Relaxed structures: Pnma Co2Si(001) on C2/c Nb2O5(100)

3 cells of Co2Si(001) on 2 of Nb2O5(100), with [100] along [010]; the film is strained by +1.5% and +1.0% in the plane and −0.7% along its normal. The learned potential PET-MAD placed the film on the substrate, for up to three pairs of terminations. DFT then relaxed up to 6 Å on each side of the interface, with the rest of the substrate held and the rest of the film rigid, and the same atoms of each slab alone.

The interface (48 Co, 24 Nb, 60 O and 24 Si atoms), relaxed in r2SCAN+rVV10:
156
Lattice="4.868 0 0 0 11.0894 0 0 0 46.08" pbc="T T F"
O 4.728 2.349 7.114
O 0.142 5.122 7.117
O 4.728 7.894 7.114
O 0.142 10.666 7.117
Nb 3.782 0.767 7.915
O 2.331 2.125 7.899
Nb 1.077 3.539 7.914
O 2.537 4.896 7.897
Nb 3.782 6.312 7.915
O 2.331 7.67 7.899
Nb 1.077 9.084 7.914
O 2.537 10.441 7.897
O 4.353 0.87 9.706
O 0.513 3.641 9.706
O 4.353 6.415 9.706
O 0.513 9.186 9.706
O 2.152 0.005 11.042
O 2.714 2.777 11.042
O 2.152 5.55 11.042
O 2.714 8.322 11.042
Nb 3.685 1.32 11.443
Nb 1.184 4.093 11.444
Nb 3.685 6.865 11.443
Nb 1.184 9.637 11.444
O 0.352 2.2 12.249
O 4.516 4.972 12.249
O 0.352 7.744 12.249
O 4.516 10.517 12.249
O 2.786 1.142 13.341
O 2.082 3.915 13.341
O 2.786 6.687 13.341
O 2.082 9.459 13.341
Nb 1.259 2.033 14.156
Nb 3.609 4.805 14.156
Nb 1.259 7.578 14.156
Nb 3.609 10.35 14.156
O 0.276 0.571 14.539
O 4.592 3.344 14.539
O 0.276 6.116 14.539
O 4.592 8.888 14.539
O 1.948 2.5 15.878
O 2.92 5.272 15.878
O 1.948 8.045 15.878
O 2.92 10.817 15.878
O 4.592 1.657 17.218
O 0.276 4.429 17.218
O 4.592 7.201 17.218
O 0.276 9.974 17.218
Nb 3.609 0.195 17.6
Nb 1.259 2.967 17.6
Nb 3.609 5.739 17.6
Nb 1.259 8.512 17.6
O 2.082 1.086 18.415
O 2.786 3.858 18.415
O 2.082 6.63 18.415
O 2.786 9.403 18.415
O 4.521 0.027 19.503
O 0.344 2.798 19.513
O 4.518 5.573 19.509
O 0.352 8.35 19.502
Nb 1.171 0.93 20.334
Nb 3.686 3.697 20.325
Nb 1.188 6.473 20.294
Nb 3.698 9.253 20.319
O 2.685 2.245 20.734
O 2.165 5.019 20.724
O 2.711 7.795 20.72
O 2.17 10.565 20.729
O 0.479 6.949 22.021
O 4.426 9.711 22.04
O 0.422 1.326 22.059
O 4.377 4.128 22.058
O 2.152 3.134 23.591
O 2.366 8.596 23.648
O 2.498 0.288 23.671
O 2.683 5.902 23.693
Nb 1.129 1.634 23.803
Nb 3.721 4.349 23.825
Nb 1.15 7.121 23.759
Nb 3.699 9.93 23.777
O 0.315 5.445 24.459
O 4.535 2.682 24.605
O 4.82 8.337 24.576
O 0.013 11.077 24.852
Co 4.801 1.61 26.192
Co 4.853 9.372 26.175
Co 4.818 5.504 26.305
Si 2.552 5.49 26.636
Si 2.479 1.749 26.662
Si 2.574 9.214 26.67
Co 1.369 7.375 27.307
Co 1.322 3.627 27.351
Co 1.332 11.008 27.448
Co 3.727 3.595 27.671
Co 3.766 7.345 27.692
Co 3.736 11.04 27.765
Si 0.08 1.795 28.504
Si 0.062 5.473 28.544
Si 0.075 9.176 28.502
Co 2.365 1.786 28.898
Co 2.375 5.476 28.858
Co 2.38 9.183 28.897
Co 0.713 3.636 29.73
Co 0.706 7.329 29.714
Co 0.69 11.029 29.753
Si 3.027 3.639 29.987
Si 3.014 7.325 29.99
Si 2.999 11.031 30.02
Co 4.175 1.797 30.787
Co 4.17 5.486 30.784
Co 4.176 9.17 30.786
Co 1.73 5.487 31.243
Co 1.73 1.79 31.255
Co 1.73 9.177 31.251
Si 0.556 3.634 32.019
Si 0.556 7.331 32.019
Si 0.556 11.027 32.019
Co 3.133 3.638 32.289
Co 3.133 7.334 32.289
Co 3.133 11.031 32.289
Co 4.806 1.782 33.197
Co 4.806 5.479 33.197
Co 4.806 9.175 33.197
Si 2.518 1.786 33.467
Si 2.518 5.483 33.467
Si 2.518 9.179 33.467
Co 1.363 3.635 34.226
Co 1.363 7.331 34.226
Co 1.363 11.028 34.226
Co 3.799 3.635 34.669
Co 3.799 7.331 34.669
Co 3.799 11.028 34.669
Si 0.05 1.786 35.483
Si 0.05 5.483 35.483
Si 0.05 9.179 35.483
Co 2.351 1.787 35.753
Co 2.351 5.483 35.753
Co 2.351 9.18 35.753
Co 0.699 3.634 36.586
Co 0.699 7.331 36.586
Co 0.699 11.027 36.586
Si 3.044 3.636 36.837
Si 3.044 7.332 36.837
Si 3.044 11.029 36.837
Co 4.174 1.787 37.746
Co 4.174 5.483 37.746
Co 4.174 9.18 37.746
Co 1.7 1.785 38.114
Co 1.7 5.482 38.114
Co 1.7 9.178 38.114
Si 0.42 3.635 38.855
Si 0.42 7.331 38.855
Si 0.42 11.028 38.855
Co 2.938 3.631 39.003
Co 2.938 7.328 39.003
Co 2.938 11.024 39.003

The strained slab of Pnma Co2Si(001) alone (48 Co and 24 Si atoms), relaxed in r2SCAN+rVV10:
72
Lattice="4.868 0 0 0 11.0894 0 0 0 25.6" pbc="T T F"
Co 0.029 1.799 6.484
Co 0.029 5.496 6.484
Co 0.029 9.192 6.484
Si 2.534 1.799 6.645
Si 2.534 5.496 6.645
Si 2.533 9.192 6.645
Co 1.319 3.647 7.427
Co 1.319 7.344 7.427
Co 1.319 11.04 7.427
Co 3.7 3.647 7.732
Co 3.7 7.344 7.732
Co 3.7 11.04 7.732
Si 0.004 1.799 8.661
Si 0.004 5.495 8.661
Si 0.005 9.192 8.66
Co 2.343 1.799 8.932
Co 2.343 5.495 8.932
Co 2.343 9.192 8.932
Co 0.688 3.647 9.79
Co 0.688 7.344 9.79
Co 0.688 11.04 9.79
Si 2.996 3.647 10.038
Si 2.996 7.343 10.038
Si 2.996 11.04 10.038
Co 4.137 1.799 10.862
Co 4.137 5.495 10.862
Co 4.137 9.192 10.862
Co 1.704 1.799 11.304
Co 1.704 5.495 11.304
Co 1.704 9.192 11.304
Si 0.529 3.646 12.076
Si 0.529 7.342 12.076
Si 0.529 11.039 12.076
Co 3.106 3.649 12.346
Co 3.106 7.346 12.346
Co 3.106 11.042 12.346
Co 4.779 1.794 13.254
Co 4.779 5.49 13.254
Co 4.779 9.187 13.254
Si 2.49 1.798 13.525
Si 2.49 5.494 13.525
Si 2.49 9.191 13.525
Co 1.335 3.646 14.283
Co 1.335 7.343 14.283
Co 1.335 11.039 14.283
Co 3.771 3.646 14.726
Co 3.771 7.343 14.726
Co 3.771 11.039 14.726
Si 0.022 1.798 15.541
Si 0.022 5.494 15.541
Si 0.022 9.191 15.541
Co 2.324 1.798 15.81
Co 2.324 5.495 15.81
Co 2.324 9.191 15.81
Co 0.671 3.646 16.643
Co 0.671 7.342 16.643
Co 0.671 11.039 16.643
Si 3.017 3.647 16.894
Si 3.017 7.344 16.894
Si 3.017 11.04 16.894
Co 4.147 1.798 17.804
Co 4.147 5.495 17.804
Co 4.147 9.191 17.804
Co 1.673 1.797 18.171
Co 1.673 5.493 18.171
Co 1.673 9.19 18.171
Si 0.393 3.646 18.912
Si 0.393 7.343 18.912
Si 0.393 11.039 18.912
Co 2.91 3.643 19.06
Co 2.91 7.339 19.06
Co 2.91 11.036 19.06
